Relaxed structures: Fm-3m NdTe(100) on I-42d CuInTe2(001)

2 cells of NdTe(100) on 1 of CuInTe2(001), with [010] along [100]; the film is strained by −2.1% and −2.1% in the plane and +0.6% along its normal. The learned potential PET-MAD placed the film on the substrate, for up to three pairs of terminations. DFT then relaxed up to 6 Å on each side of the interface, with the rest of the substrate held and the rest of the film rigid, and the same atoms of each slab alone.

The interface (8 Cu, 8 In, 8 Nd and 24 Te atoms), relaxed in r2SCAN+rVV10:
48
Lattice="6.2088 0 0 0 6.2088 0 0 0 51.2" pbc="T T F"
Te 1.667 4.446 6.692
Cu 0.487 3.672 8.722
In 2.628 5.711 8.812
Te 1.563 1.746 10.128
Te 4.738 4.439 10.18
In 0.004 0.044 11.749
Cu 3.118 3.091 11.7
Te 4.444 1.552 13.275
Te 1.765 4.657 13.275
Cu 3.104 0 14.826
In 0 3.104 14.826
Te 1.552 1.34 16.377
Te 4.657 4.869 16.377
Cu 0 0 17.928
In 3.104 3.104 17.928
Te 4.869 1.552 19.479
Te 1.34 4.657 19.479
In 3.104 0 21.029
Cu 0 3.104 21.029
Te 1.552 1.765 22.58
Te 4.657 4.444 22.58
In 0 0 24.131
Cu 3.104 3.104 24.131
Te 4.444 1.552 25.682
Te 1.765 4.657 25.682
Cu 3.149 6.186 27.208
In 6.191 3.103 27.277
Te 1.692 1.429 28.763
Te 4.51 4.778 28.846
Cu 5.915 0.359 29.823
In 2.529 3.509 30.659
Te 4.927 1.899 31.572
Nd 0.587 3.848 33.349
Nd 3.931 1.018 34.338
Te 3.718 4.137 34.425
Te 0.85 0.811 34.453
Nd 0.791 1.004 37.611
Te 3.896 1.025 37.627
Te 0.756 4.106 37.563
Nd 3.861 4.127 37.593
Te 0.782 1.023 40.703
Te 3.886 4.128 40.703
Nd 3.885 1.024 40.938
Nd 0.781 4.128 40.938
Nd 0.775 1.032 43.809
Nd 3.88 4.136 43.809
Te 3.88 1.03 44.334
Te 0.776 4.135 44.334

The slab of I-42d CuInTe2(001) alone (8 Cu, 8 In and 16 Te atoms), relaxed in r2SCAN+rVV10:
32
Lattice="6.2088 0 0 0 6.2088 0 0 0 40.32" pbc="T T F"
Te 1.667 4.446 7.374
Cu 0.487 3.672 9.403
In 2.628 5.711 9.493
Te 1.563 1.746 10.809
Te 4.738 4.439 10.861
In 0.004 0.044 12.43
Cu 3.118 3.091 12.381
Te 4.444 1.552 13.957
Te 1.765 4.657 13.957
Cu 3.104 0 15.508
In 0 3.104 15.508
Te 1.552 1.34 17.058
Te 4.657 4.869 17.058
Cu 0 0 18.609
In 3.104 3.104 18.609
Te 4.869 1.552 20.16
Te 1.34 4.657 20.16
In 3.104 0 21.711
Cu 0 3.104 21.711
Te 1.552 1.765 23.262
Te 4.657 4.444 23.262
In 0 0 24.812
Cu 3.104 3.104 24.812
Te 4.444 1.552 26.363
Te 1.765 4.657 26.363
In 6.191 3.153 27.894
Cu 3.087 6.197 27.932
Te 1.474 1.344 29.447
Te 4.635 4.857 29.51
Cu 5.734 0.56 30.886
In 3.562 2.626 30.865
Te 4.57 1.329 32.93

The strained slab of Fm-3m NdTe(100) alone (8 Nd and 8 Te atoms), relaxed in r2SCAN+rVV10:
16
Lattice="6.2088 0 0 0 6.2088 0 0 0 24" pbc="T T F"
Te 0.733 1.056 6.782
Te 3.839 4.162 6.782
Nd 3.838 1.058 7.481
Nd 0.735 4.161 7.481
Nd 0.735 1.056 10.009
Nd 3.837 4.159 10.01
Te 3.839 1.055 10.591
Te 0.733 4.16 10.591
Te 0.732 1.052 13.525
Te 3.836 4.156 13.525
Nd 3.835 1.052 13.76
Nd 0.731 4.156 13.76
Nd 0.725 1.06 16.631
Nd 3.83 4.164 16.631
Te 3.83 1.059 17.157
Te 0.726 4.163 17.157
